Relaxed surfaces of SrNi4O8 (R-3m)

Miller indices refer to the conventional cell with roughly a = 5.7 Å, c = 17.9 Å. A slab's termination, or an adsorbate's site, needn't be the most stable one. Unless it was free, the lattice is the bulk crystal's, which may come from another functional.

A (01-12) slab (24 Ni, 48 O and 6 Sr atoms), relaxed in r2SCAN+U with the first 26 atoms held:
78
Lattice="6.8109 0 0 0 11.3343 0 0 0 26.7077" pbc="T T F"
O 2.145 2.834 12.004
O 2.145 8.501 12.004
O 2.129 0 12.112
O 2.129 5.667 12.112
Ni 0.916 1.417 12.264
Ni 0.916 4.25 12.264
Ni 0.916 7.084 12.264
Ni 0.916 9.918 12.264
O 6.515 2.834 12.416
O 6.515 8.501 12.416
O 6.499 0 12.524
O 6.499 5.667 12.524
O 1.023 1.328 14.13
O 1.023 4.339 14.13
O 1.023 6.995 14.13
O 1.023 10.006 14.13
Sr 3.143 0 14.416
Ni 6.548 0 14.416
Ni 6.548 2.834 14.416
Sr 3.143 5.667 14.416
Ni 6.548 5.667 14.416
Ni 6.548 8.501 14.416
O 5.263 1.328 14.703
O 5.263 4.339 14.703
O 5.263 6.995 14.703
O 5.263 10.006 14.703
O 4.372 2.789 7.668
O 4.397 5.615 7.74
O 4.372 8.456 7.668
O 4.397 11.282 7.74
Ni 3.261 1.374 8.029
Ni 3.261 7.041 8.029
Ni 3.273 4.206 8.054
Ni 3.273 9.873 8.054
O 2.032 2.788 8.318
O 2.032 8.455 8.318
O 2.073 5.619 8.353
O 2.073 11.286 8.353
Sr 5.599 2.804 9.868
Sr 5.599 8.472 9.868
O 3.382 1.444 10.025
O 3.448 4.091 9.986
O 3.382 7.111 10.025
O 3.448 9.758 9.986
Ni 2.135 2.803 10.158
Ni 2.163 5.643 10.192
Ni 2.135 8.47 10.158
Ni 2.163 11.31 10.192
O 0.827 1.482 10.415
O 0.884 4.202 10.392
O 0.827 7.15 10.415
O 0.884 9.869 10.392
O 6.587 0.002 16.324
O 6.587 5.669 16.324
O 6.551 2.837 16.435
O 6.551 8.504 16.435
Ni 5.339 1.417 16.565
Ni 5.338 4.253 16.566
Ni 5.339 7.085 16.565
Ni 5.338 9.92 16.566
O 4.109 0.006 16.707
O 4.13 2.833 16.666
O 4.109 5.673 16.707
O 4.13 8.5 16.666
O 5.386 1.451 18.441
O 5.386 7.118 18.441
O 5.362 4.207 18.466
O 5.362 9.874 18.466
Sr 0.836 2.755 18.597
Ni 3.88 5.613 18.629
Sr 0.836 8.422 18.597
Ni 3.88 11.281 18.629
Ni 4.089 2.81 18.674
Ni 4.089 8.477 18.674
O 2.822 4.125 18.961
O 2.822 9.792 18.961
O 2.935 1.448 19.111
O 2.935 7.116 19.111

A (01-15) slab (16 Ni, 32 O and 4 Sr atoms, net moment 2 μB), relaxed in r2SCAN+U with the first 22 atoms held:
52
Lattice="5.6672 0 0 2.8336 10.1288 0 0 0 26.1951" pbc="T T F"
Ni 2.834 6.605 10.881
Ni 5.667 6.605 10.881
O 4.339 7.891 11.168
O 6.995 7.891 11.168
O 2.834 3.401 12.042
O 5.667 3.462 11.951
Ni 1.417 4.623 12.329
Ni 4.25 4.623 12.329
Sr 5.667 9.688 12.329
O 5.667 5.846 12.616
O 2.834 5.785 12.706
O 1.505 1.356 13.489
O 4.162 1.356 13.489
Ni 2.834 2.642 13.776
Ni 5.667 2.642 13.776
O 1.505 3.927 14.063
O 4.162 3.927 14.063
O 5.667 9.627 14.846
O 2.834 9.566 14.936
Ni 1.417 0.66 15.223
Ni 4.25 0.66 15.223
Sr 2.834 5.724 15.223
O 4.257 9.448 7.813
O 7.078 9.448 7.813
Ni 5.667 0.532 8.101
Ni 2.834 0.577 8.109
O 1.394 1.747 8.285
O 4.274 1.747 8.285
O 2.834 7.41 9.194
O 5.667 7.385 9.168
Sr 5.667 3.383 9.361
Ni 4.254 8.631 9.467
Ni 7.08 8.631 9.467
O 2.834 9.753 9.914
O 5.667 9.779 9.88
O 4.32 5.327 10.594
O 7.014 5.327 10.594
O 2.834 1.896 15.521
O 5.667 1.826 15.59
O 4.154 7.603 16.15
O 7.18 7.603 16.15
Ni 5.667 8.738 16.58
Ni 2.834 8.776 16.629
O 4.189 10.096 16.978
O 7.145 10.096 16.978
O 2.834 5.509 17.758
Sr 5.667 1.759 17.868
O 5.667 5.485 17.895
Ni 4.258 6.688 17.974
Ni 7.076 6.688 17.974
O 5.667 7.92 18.235
O 2.834 7.955 18.275

A (02-21) slab (40 Ni, 80 O and 10 Sr atoms, net moment 8 μB), relaxed in r2SCAN+U:
130
Lattice="11.3343 0 0 -2.8336 12.0585 0 0 0 27.5563" pbc="T T F"
O 4.274 0.892 8.103
O 1.416 1.032 8.224
O 7.132 0.96 8.192
O 9.899 0.968 8.212
O 2.858 7.145 8.343
O 0.052 7.156 8.303
O 5.662 7.18 8.301
O 8.536 7.259 8.369
Ni 5.674 0.048 8.898
Ni 0.004 0.071 8.933
Ni 2.866 0.14 8.935
Ni 5.671 12.022 8.903
Sr 8.485 2.785 9.043
Ni -1.385 6.242 8.974
Ni 1.442 6.167 8.992
Ni 4.268 6.212 9.013
Ni 7.103 6.254 8.963
O 8.52 5.11 9.414
O 5.717 5.13 9.643
O 4.248 11.013 9.635
O 7.117 11.025 9.63
O -1.396 11.081 9.62
O 1.405 11.078 9.615
O -0.002 5.1 9.652
O 2.87 5.135 9.661
Sr 0.034 8.937 10.054
Sr 5.715 8.944 10.085
O 0.007 0.822 10.777
O 2.836 0.809 10.822
O 5.678 0.816 10.77
O 8.508 0.831 10.773
O -1.279 6.945 10.783
O 1.373 6.9 10.846
O 4.376 6.977 10.774
O 7.011 6.96 10.794
Ni 8.518 5.792 11.349
Ni 0.009 5.769 11.397
Ni 2.836 5.806 11.376
Ni 5.69 5.818 11.375
Ni -1.412 11.782 11.361
Ni 1.426 11.788 11.358
Ni 4.248 11.793 11.356
Ni 7.097 11.792 11.36
O 0.006 10.689 11.884
O 5.677 10.709 11.892
O 6.988 4.641 12.044
O 4.294 4.715 12.016
O 2.85 10.713 12.014
O 8.492 10.707 12.014
O 1.33 4.623 12.075
O 10.012 4.615 12.061
Sr 0.077 2.536 12.608
Sr 5.555 2.566 12.556
O 1.328 0.438 13.081
O 4.341 0.446 13.077
O 6.988 0.467 13.071
O 10.013 0.453 13.075
O 2.806 6.448 13.143
O -0.01 6.423 13.18
O 8.528 6.419 13.246
O 5.679 6.465 13.161
Ni 9.917 5.329 13.793
Ni 1.417 5.363 13.778
Ni 4.251 5.397 13.763
Ni 7.084 5.363 13.778
Ni 0 11.393 13.778
Ni 2.838 11.4 13.776
Ni 5.667 11.393 13.778
Ni 8.496 11.385 13.78
O 5.64 4.308 14.31
O 0.028 4.279 14.413
O 2.844 4.304 14.376
O 8.489 4.262 14.396
O -1.507 10.28 14.48
O 1.505 10.289 14.475
O 4.155 10.274 14.482
O 7.18 10.26 14.485
Sr 2.756 8.191 14.948
Sr 8.613 8.161 15
O 5.676 0.02 15.542
O 11.318 0.014 15.542
O 9.874 6.012 15.541
O 1.503 6.104 15.481
O 4.156 6.111 15.495
O 7.18 6.086 15.512
O 2.828 0.038 15.672
O 8.491 0.017 15.664
Ni -0.003 4.921 16.18
Ni 5.65 4.934 16.207
Ni 8.478 4.909 16.182
Ni 2.825 4.958 16.159
Ni -1.426 10.997 16.198
Ni 1.412 11.003 16.195
Ni 4.237 10.993 16.196
Ni 7.086 10.992 16.2
O 1.461 3.827 16.711
O -0.003 9.918 16.734
O 9.792 3.749 16.783
O 4.113 3.781 16.774
O 7.157 3.767 16.763
O 2.827 9.905 16.78
O 5.66 9.896 16.783
O 8.49 9.911 16.786
Sr 2.799 1.79 17.502
Sr 8.453 1.783 17.472
O -0.036 5.591 17.895
O 2.835 5.626 17.904
O 8.451 5.597 17.914
O -1.405 11.707 17.941
O 1.396 11.704 17.937
O 4.217 11.76 17.926
O 7.086 11.772 17.921
O 5.648 5.617 18.143
Ni 9.9 4.515 18.544
Sr 5.683 7.942 18.514
Ni 4.219 4.485 18.583
Ni 7.065 4.473 18.594
Ni 1.391 4.559 18.565
Ni -0.032 10.586 18.622
Ni 2.829 10.656 18.623
Ni 8.494 10.678 18.659
Ni 5.663 10.763 18.654
O 5.632 3.468 19.187
O -0.025 3.581 19.213
O 8.506 3.547 19.255
O 2.782 3.571 19.254
O 1.417 9.694 19.333
O 4.269 9.758 19.344
O 7.036 9.767 19.365
O -1.44 9.835 19.454

A (02-21) slab (40 Ni, 80 O and 10 Sr atoms), relaxed in r2SCAN+U with the first 52 atoms held:
130
Lattice="11.3343 0 0 -2.8336 12.0585 0 0 0 27.0675" pbc="T T F"
Ni 0 5.03 11.347
Ni 2.834 5.03 11.347
Ni 5.667 5.03 11.347
Ni 8.501 5.03 11.347
Ni -1.417 11.06 11.347
Ni 1.417 11.06 11.347
Ni 4.25 11.06 11.347
Ni 7.084 11.06 11.347
O 2.834 9.982 11.922
O 8.501 9.982 11.922
O 0 10.005 12.028
O 5.667 10.005 12.028
O 1.505 3.932 12.074
O 4.162 3.932 12.074
O 7.173 3.932 12.074
O 9.829 3.932 12.074
Sr 2.834 1.849 12.563
Sr 8.501 1.849 12.563
O 2.834 5.752 13.097
O 8.501 5.752 13.097
O -1.328 11.826 13.051
O 1.328 11.826 13.051
O 4.339 11.826 13.051
O 6.995 11.826 13.051
O 0 5.776 13.204
O 5.667 5.776 13.204
Ni 1.417 4.698 13.778
Ni 4.25 4.698 13.778
Ni 7.084 4.698 13.778
Ni 9.918 4.698 13.778
Ni 0 10.727 13.778
Ni 2.834 10.727 13.778
Ni 5.667 10.727 13.778
Ni 8.501 10.727 13.778
O 2.834 3.62 14.353
O 8.501 3.62 14.353
O 0 3.643 14.459
O 5.667 3.643 14.459
O -1.328 9.628 14.505
O 1.328 9.628 14.505
O 4.339 9.628 14.505
O 6.995 9.628 14.505
Sr 0 7.546 14.994
Sr 5.667 7.546 14.994
O 1.328 5.463 15.483
O 4.339 5.463 15.483
O 6.995 5.463 15.483
O 10.006 5.463 15.483
O 0 11.449 15.528
O 5.667 11.449 15.528
O 2.834 11.472 15.635
O 8.501 11.472 15.635
O 1.415 0.108 8.062
O 7.083 0.108 8.062
O 4.432 0.431 8.319
O 10.1 0.431 8.319
O 2.809 6.44 8.277
O 8.476 6.44 8.277
O -0.029 6.459 8.299
O 5.638 6.459 8.299
Ni 1.391 5.487 8.936
Ni 4.218 5.465 8.924
Ni 7.058 5.487 8.936
Ni 9.885 5.465 8.924
Ni 2.881 11.29 8.903
Ni 8.548 11.29 8.903
Ni 0.097 11.563 8.882
Ni 5.765 11.563 8.882
Sr 0.393 2.063 9.124
Sr 6.06 2.063 9.124
O -0.03 4.338 9.382
O 5.637 4.338 9.382
O 2.791 4.314 9.591
O 8.458 4.314 9.591
O 1.453 10.285 9.62
O 7.12 10.285 9.62
O -1.416 10.258 9.654
O 4.251 10.258 9.654
Sr 2.843 8.184 10.096
Sr 8.51 8.184 10.096
O 2.819 0.113 10.745
O 8.487 0.113 10.745
O 1.514 6.172 10.734
O 4.143 6.164 10.722
O 7.181 6.172 10.734
O 9.811 6.164 10.722
O 0.017 0.096 10.763
O 5.684 0.096 10.763
Ni 2.839 4.304 16.147
Ni 8.506 4.304 16.147
Ni 0.004 4.336 16.17
Ni 5.671 4.336 16.17
Ni -1.416 10.389 16.203
Ni 1.415 10.384 16.201
Ni 4.252 10.389 16.203
Ni 7.083 10.384 16.201
O 1.339 3.19 16.737
O 4.347 3.182 16.744
O 7.006 3.19 16.737
O 10.014 3.182 16.744
O -0.004 9.316 16.815
O 2.839 9.322 16.767
O 5.663 9.316 16.815
O 8.506 9.322 16.767
Sr 0.018 1.198 17.485
Sr 5.685 1.198 17.485
O 2.842 5.006 17.842
O 8.509 5.006 17.842
O 0.006 5.047 17.871
O 5.673 5.047 17.871
O -1.434 11.139 17.917
O 1.432 11.136 17.926
O 4.233 11.139 17.917
O 7.1 11.136 17.926
Ni 1.421 3.984 18.544
Ni 4.259 3.979 18.541
Ni 7.089 3.984 18.544
Ni 9.926 3.979 18.541
Ni 2.818 10.049 18.645
Ni 8.485 10.049 18.645
Ni 0.012 10.113 18.667
Ni 5.679 10.113 18.667
O 0.007 3.046 19.246
O 2.841 3.012 19.205
O 5.675 3.046 19.246
O 8.508 3.012 19.205
O -1.427 9.311 19.51
O 1.42 9.307 19.48
O 4.24 9.311 19.51
O 7.087 9.307 19.48

A (10-11) slab (16 Ni, 32 O and 4 Sr atoms, net moment 2.1 μB), relaxed in r2SCAN+U with the first 30 atoms held:
52
Lattice="5.6672 0 0 2.8336 6.1935 0 0 0 34.108" pbc="T T F"
O 1.328 0.571 12.207
O 4.339 0.571 12.207
O 5.667 2.647 12.434
O 2.834 2.71 12.522
Ni 1.417 1.945 13.474
Ni 4.25 1.945 13.474
Sr 2.834 5.041 13.474
O 5.667 1.179 14.426
O 2.834 1.242 14.515
O 4.162 3.318 14.741
O 7.173 3.318 14.741
Ni 2.834 2.593 15.841
Ni 5.667 2.593 15.841
O 1.505 1.868 16.941
O 4.162 1.868 16.941
O 2.834 3.944 17.167
O 5.667 4.007 17.256
Sr 2.834 0.144 18.208
Ni 4.25 3.241 18.208
Ni 7.084 3.241 18.208
O 2.834 2.475 19.159
O 5.667 2.538 19.248
O 4.339 4.615 19.475
O 6.995 4.615 19.475
Ni 2.834 3.889 20.575
Ni 5.667 3.889 20.575
O 4.339 3.164 21.674
O 6.995 3.164 21.674
O 5.667 5.24 21.901
O 2.834 5.303 21.99
O 2.834 1.635 7.741
O 5.667 1.661 7.738
Ni 1.417 0.917 8.664
Ni 4.25 0.917 8.664
Sr 5.667 3.793 8.993
O 5.667 6.163 9.485
O 5.667 0.084 9.68
O 1.346 2.174 10.165
O 4.321 2.174 10.165
Ni 2.834 1.295 11.098
Ni 5.667 1.331 11.107
Ni 4.252 4.529 22.94
Ni 7.082 4.529 22.94
Sr 5.667 1.441 22.973
O 2.834 3.777 23.889
O 5.667 3.778 23.915
O 4.243 5.895 24.223
O 7.091 5.895 24.223
Ni 2.834 5.191 25.313
Ni 5.667 5.224 25.321
O 4.283 4.79 26.381
O 7.052 4.79 26.381

A (10-14) slab (32 Ni, 64 O and 8 Sr atoms), relaxed in r2SCAN+U with the first 38 atoms held:
104
Lattice="10.5177 0 0 -4.4105 9.5483 0 0 0 28.6354" pbc="T T F"
O 4.443 0.522 12.601
O 6.054 2.855 12.56
O 7.496 5.296 12.601
O -1.41 7.629 12.56
Ni 2.884 1.519 13
Sr 8.143 1.519 13
Ni 4.41 3.906 13
Sr 0.678 6.293 13
Ni 5.937 6.293 13
Ni -3.054 8.68 13
O 10.231 0.184 13.441
O 1.325 2.516 13.4
O 2.767 4.958 13.441
O 4.378 7.29 13.4
O 2.19 0.387 14.318
O 3.621 2.624 14.318
O 5.243 5.161 14.318
O 6.674 7.398 14.318
Ni 0.593 1.302 14.655
Ni 2.12 3.689 14.655
Ni 3.647 6.076 14.655
Ni 5.174 8.463 14.655
O -1.003 2.218 14.992
O 0.62 4.754 14.992
O 2.051 6.992 14.992
O 3.673 9.528 14.992
O 10.38 0.088 15.91
O 1.474 2.421 15.869
O 2.916 4.862 15.91
O 4.528 7.195 15.869
Sr 3.562 1.085 16.309
Ni 8.821 1.085 16.309
Ni -0.17 3.472 16.309
Ni 1.357 5.859 16.309
Sr 6.616 5.859 16.309
Ni 2.884 8.246 16.309
O 7.262 2.082 16.709
O -0.202 6.856 16.709
O 10.329 0.16 7.796
O 2.865 4.934 7.796
Ni 1.074 4.601 8.289
Ni 4.128 9.375 8.289
O 6.814 0.631 8.619
O 8.525 2.911 8.617
O -0.65 5.405 8.619
O 1.061 7.686 8.617
Ni -0.368 1.789 8.673
Ni 2.685 6.563 8.673
O 1.067 2.788 8.834
O 4.12 7.562 8.834
Sr 3.423 2.94 9.219
Sr 6.476 7.714 9.219
Ni 7.536 1.87 9.836
Ni -1.488 4.281 9.805
Ni 0.072 6.645 9.836
Ni 1.565 9.055 9.805
O 9.036 0.86 9.953
O 1.572 5.634 9.953
O 4.32 0.619 10.121
O 5.889 2.935 10.103
O 7.374 5.393 10.121
O -1.575 7.709 10.103
O 6.696 0.727 11.077
O 8.235 3.134 11.055
O -0.768 5.501 11.077
O 0.771 7.908 11.055
Ni 6.678 4.151 11.346
Ni -0.786 8.925 11.346
Ni 5.167 1.72 11.371
Ni -2.297 6.494 11.371
O 2.151 0.41 11.688
O 3.596 2.653 11.678
O 5.205 5.185 11.688
O 6.65 7.427 11.678
O -1.811 4.525 16.761
O 1.243 9.3 16.761
O 0.669 4.722 17.644
O 3.723 9.496 17.644
O -0.955 2.177 17.655
O 2.098 6.951 17.655
Ni 6.511 0.873 17.987
Ni 8.031 3.267 17.967
Ni -0.953 5.647 17.987
Ni 0.567 8.041 17.967
O 6.489 4.26 18.141
O -0.975 9.034 18.141
O 4.966 1.837 18.299
O -2.498 6.611 18.3
O 7.331 2.047 19.231
O -1.69 4.416 19.195
O -0.133 6.821 19.231
O 1.364 9.191 19.195
Sr 9.482 0.602 19.46
Ni 4.036 0.746 19.517
Ni 5.591 3.17 19.492
Sr 2.018 5.376 19.46
Ni 7.09 5.52 19.517
Ni -1.873 7.944 19.492
O 3.736 3.505 19.762
O -3.728 8.278 19.762
O 3.357 2.281 20.373
O 6.41 7.055 20.372
O 6.153 4.458 20.63
O -1.312 9.233 20.63

A (0 1 -1 11) slab (32 Ni, 64 O and 8 Sr atoms, net moment 1.9 μB), relaxed in r2SCAN+U with the first 46 atoms held:
104
Lattice="5.6672 0 0 2.8336 18.9612 0 0 0 29.3156" pbc="T T F"
O 1.505 1.795 12.231
O 4.162 1.795 12.231
Sr 5.667 7.81 12.339
Ni 4.25 17.291 12.339
Ni 7.084 17.291 12.339
O 4.162 13.825 12.446
O 7.173 13.825 12.446
O 5.667 18.367 12.985
Ni 2.834 14.962 13.112
Ni 5.667 14.962 13.112
O 2.834 18.282 13.053
O 2.834 11.642 13.17
O 5.667 11.556 13.238
O 4.162 16.098 13.777
O 7.173 16.098 13.777
Sr 2.834 3.152 13.885
Ni 4.25 12.633 13.885
Ni 7.084 12.633 13.885
O 4.339 9.167 13.992
O 6.995 9.167 13.992
O 2.834 13.709 14.531
O 5.667 13.624 14.599
O 5.667 6.984 14.717
Ni 2.834 10.304 14.658
Ni 5.667 10.304 14.658
O 2.834 6.898 14.784
O 4.339 11.44 15.324
O 6.995 11.44 15.324
Ni 1.417 7.975 15.431
Ni 4.25 7.975 15.431
Sr 2.834 17.455 15.431
O 1.505 4.509 15.538
O 4.162 4.509 15.538
O 2.834 8.966 16.145
O 5.667 9.051 16.077
Ni 2.834 5.646 16.204
Ni 5.667 5.646 16.204
O 5.667 2.24 16.331
O 2.834 2.326 16.263
O 1.505 6.782 16.87
O 4.162 6.782 16.87
Ni 1.417 3.317 16.977
Ni 4.25 3.317 16.977
Sr 5.667 12.797 16.977
O 4.162 18.812 17.084
O 7.173 18.812 17.084
Sr 5.667 2.965 7.974
O 1.419 8.99 8.011
O 4.248 8.99 8.011
O 2.834 6.753 8.599
Ni 2.834 10.052 8.649
O 5.667 6.608 8.657
Ni 5.667 10.145 8.772
O 4.194 11.2 9.158
O 7.14 11.2 9.158
O 1.351 4.191 9.344
O 4.316 4.191 9.344
Ni 1.424 7.702 9.329
Ni 4.244 7.702 9.329
Ni 2.834 5.374 10.029
Ni 5.667 5.354 10.043
O 2.834 1.923 10.134
O 5.667 1.993 10.069
O 2.834 8.634 10.104
O 5.667 8.695 10.087
O 1.314 6.433 10.735
O 4.353 6.433 10.735
Ni 1.426 2.988 10.804
Ni 4.241 2.988 10.804
Sr 2.834 12.404 10.779
O 4.321 18.507 10.937
O 7.014 18.507 10.937
O 2.834 3.978 11.503
O 5.667 4.048 11.458
Ni 2.834 0.635 11.564
Ni 5.667 0.649 11.591
O 2.834 16.207 11.704
O 5.667 16.296 11.671
O 2.834 4.409 17.612
Ni 2.834 0.999 17.731
O 5.667 4.303 17.658
Ni 5.667 1.012 17.757
O 2.834 16.572 17.823
O 5.667 16.592 17.806
Sr 2.834 8.282 18.288
O 1.342 2.108 18.382
O 4.325 2.108 18.382
O 4.337 14.262 18.384
O 6.997 14.263 18.384
Ni 4.239 17.61 18.499
Ni 7.095 17.61 18.499
Ni 2.834 15.2 19.149
Ni 5.667 15.242 19.16
O 2.834 18.679 19.19
O 5.667 11.771 19.33
O 5.667 18.593 19.25
O 2.834 11.696 19.461
Ni 4.243 12.839 19.868
Ni 7.092 12.839 19.868
O 4.297 16.35 19.92
O 7.038 16.35 19.92
O 2.834 13.933 20.483
O 5.667 13.981 20.509
Sr 5.667 17.528 21.294

A (0 1 -1 11) slab (32 Ni, 64 O and 8 Sr atoms, net moment 4.5 μB), relaxed in r2SCAN+U with the first 46 atoms held:
104
Lattice="5.6672 0 0 2.8336 18.9612 0 0 0 29.3156" pbc="T T F"
O 1.505 1.795 12.231
O 4.162 1.795 12.231
Sr 5.667 7.81 12.339
Ni 4.25 17.291 12.339
Ni 7.084 17.291 12.339
O 4.162 13.825 12.446
O 7.173 13.825 12.446
O 5.667 18.367 12.985
Ni 2.834 14.962 13.112
Ni 5.667 14.962 13.112
O 2.834 18.282 13.053
O 2.834 11.642 13.17
O 5.667 11.556 13.238
O 4.162 16.098 13.777
O 7.173 16.098 13.777
Sr 2.834 3.152 13.885
Ni 4.25 12.633 13.885
Ni 7.084 12.633 13.885
O 4.339 9.167 13.992
O 6.995 9.167 13.992
O 2.834 13.709 14.531
O 5.667 13.624 14.599
O 5.667 6.984 14.717
Ni 2.834 10.304 14.658
Ni 5.667 10.304 14.658
O 2.834 6.898 14.784
O 4.339 11.44 15.324
O 6.995 11.44 15.324
Ni 1.417 7.975 15.431
Ni 4.25 7.975 15.431
Sr 2.834 17.455 15.431
O 1.505 4.509 15.538
O 4.162 4.509 15.538
O 2.834 8.966 16.145
O 5.667 9.051 16.077
Ni 2.834 5.646 16.204
Ni 5.667 5.646 16.204
O 5.667 2.24 16.331
O 2.834 2.326 16.263
O 1.505 6.782 16.87
O 4.162 6.782 16.87
Ni 1.417 3.317 16.977
Ni 4.25 3.317 16.977
Sr 5.667 12.797 16.977
O 4.162 18.812 17.084
O 7.173 18.812 17.084
Sr 5.667 2.982 7.965
O 1.403 8.992 8.024
O 4.261 8.992 8.024
O 2.833 6.745 8.617
O 5.666 6.606 8.669
Ni 2.832 10.052 8.659
Ni 5.666 10.089 8.692
O 4.225 11.165 9.174
O 7.107 11.165 9.173
O 1.355 4.19 9.345
O 4.311 4.19 9.345
Ni 1.42 7.704 9.344
Ni 4.245 7.704 9.344
Ni 2.833 5.378 10.035
Ni 5.667 5.352 10.049
O 2.833 1.919 10.133
O 5.667 1.992 10.062
O 2.833 8.632 10.121
O 5.666 8.68 10.099
O 1.315 6.418 10.748
O 4.352 6.418 10.748
Sr 2.831 12.346 10.747
Ni 1.425 2.987 10.799
Ni 4.242 2.987 10.799
O 4.318 18.509 10.939
O 7.017 18.509 10.939
O 2.833 3.981 11.494
O 5.667 4.038 11.458
Ni 2.834 0.637 11.564
Ni 5.667 0.653 11.591
O 2.834 16.208 11.705
O 5.667 16.29 11.677
O 2.835 4.398 17.607
Ni 2.844 0.959 17.707
O 5.668 4.298 17.656
Ni 5.674 0.984 17.769
O 5.519 16.439 17.805
O 2.809 16.534 17.854
Sr 3.947 9.813 18.125
O 1.405 2.065 18.359
O 4.287 2.066 18.368
O 4.189 14.203 18.387
O 6.895 14.178 18.361
Ni 7.067 17.542 18.506
Ni 4.215 17.566 18.514
O 2.735 11.609 19.214
O 5.504 11.597 19.158
Ni 2.754 15.134 19.163
Ni 5.568 15.159 19.159
O 5.654 18.534 19.221
O 2.92 18.728 19.221
Ni 4.126 12.725 19.776
Ni 6.973 12.707 19.755
O 6.98 16.164 19.941
O 4.266 16.317 19.953
O 2.708 13.764 20.447
O 5.563 13.776 20.467
Sr 5.705 17.531 21.262

A (10-14) slab (32 Ni, 64 O and 8 Sr atoms), relaxed in r2SCAN+U with the first 44 atoms held:
104
Lattice="10.5177 0 0 -4.4105 9.5483 0 0 0 27.7589" pbc="T T F"
Ni 0.593 1.302 11.346
Ni 2.12 3.689 11.346
Ni 3.647 6.076 11.346
Ni 5.174 8.463 11.346
O -1.003 2.218 11.683
O 0.62 4.754 11.683
O 2.051 6.992 11.683
O 3.673 9.528 11.683
O 10.38 0.088 12.601
O 1.474 2.421 12.56
O 2.916 4.862 12.601
O 4.528 7.195 12.56
Sr 3.562 1.085 13
Ni 8.821 1.085 13
Ni -0.17 3.472 13
Ni 1.357 5.859 13
Sr 6.616 5.859 13
Ni 2.884 8.246 13
O 7.262 2.082 13.4
O -1.814 4.524 13.441
O -0.202 6.856 13.4
O 1.24 9.298 13.441
O -0.96 2.19 14.318
O 0.663 4.727 14.318
O 2.094 6.964 14.318
O 3.716 9.501 14.318
Ni 6.531 0.868 14.655
Ni 8.058 3.255 14.655
Ni -0.933 5.642 14.655
Ni 0.593 8.029 14.655
O 4.935 1.784 14.992
O 6.557 4.32 14.992
O -2.529 6.558 14.992
O -0.907 9.094 14.992
O 7.411 1.987 15.869
O -1.665 4.428 15.91
O -0.053 6.761 15.869
O 1.389 9.202 15.91
Ni 4.241 0.651 16.309
Sr 9.499 0.651 16.309
Ni 5.767 3.038 16.309
Sr 2.035 5.425 16.309
Ni 7.294 5.425 16.309
Ni -1.697 7.813 16.309
O 6.412 0.087 7.942
O 8.724 3.699 7.933
O -1.052 4.861 7.941
O 1.259 8.474 7.935
Ni 5.224 1.548 8.326
Ni 6.896 4.155 8.336
Ni -2.24 6.322 8.325
Ni -0.567 8.929 8.337
O 2.191 0.299 8.534
O 3.7 2.67 8.536
O 5.244 5.073 8.533
O 6.754 7.445 8.535
O 6.294 2.698 9.323
O -1.17 7.472 9.323
Sr 8.274 1.429 9.641
Sr 0.809 6.203 9.641
O 4.418 0.543 9.727
O 7.472 5.317 9.726
Ni 2.894 1.516 9.775
Ni 4.51 3.845 9.764
Ni 5.947 6.291 9.774
Ni -2.954 8.619 9.764
O 10.277 0.154 10.134
O 1.307 2.528 10.111
O 2.813 4.928 10.134
O 4.36 7.302 10.11
O 2.144 0.323 11.03
O 3.658 2.693 11.035
O 5.198 5.097 11.029
O 6.711 7.467 11.035
O 2.675 1.617 16.721
O 5.729 6.391 16.721
O 4.124 4.08 16.777
O -3.34 8.855 16.777
O 4.988 1.753 17.633
O -2.476 6.527 17.633
O 6.621 4.286 17.656
O -0.843 9.06 17.656
Ni 1.925 0.413 18.015
Ni 3.451 2.811 17.972
Ni 4.979 5.188 18.015
Ni 6.504 7.585 17.972
O 1.891 3.78 18.118
O 4.945 8.555 18.118
O 0.332 1.349 18.336
O 3.385 6.123 18.335
O 4.293 3.924 19.214
O -3.171 8.698 19.214
O 2.769 1.573 19.252
O 5.822 6.347 19.252
Sr 4.993 0.287 19.443
Sr 8.047 5.061 19.443
Ni 9.899 0.221 19.487
Ni 1.006 2.728 19.469
Ni 2.435 4.995 19.486
Ni 4.06 7.502 19.469
O -0.202 4.229 19.984
O 2.851 9.003 19.984
O 1.11 4.361 20.683
O 4.164 9.135 20.683
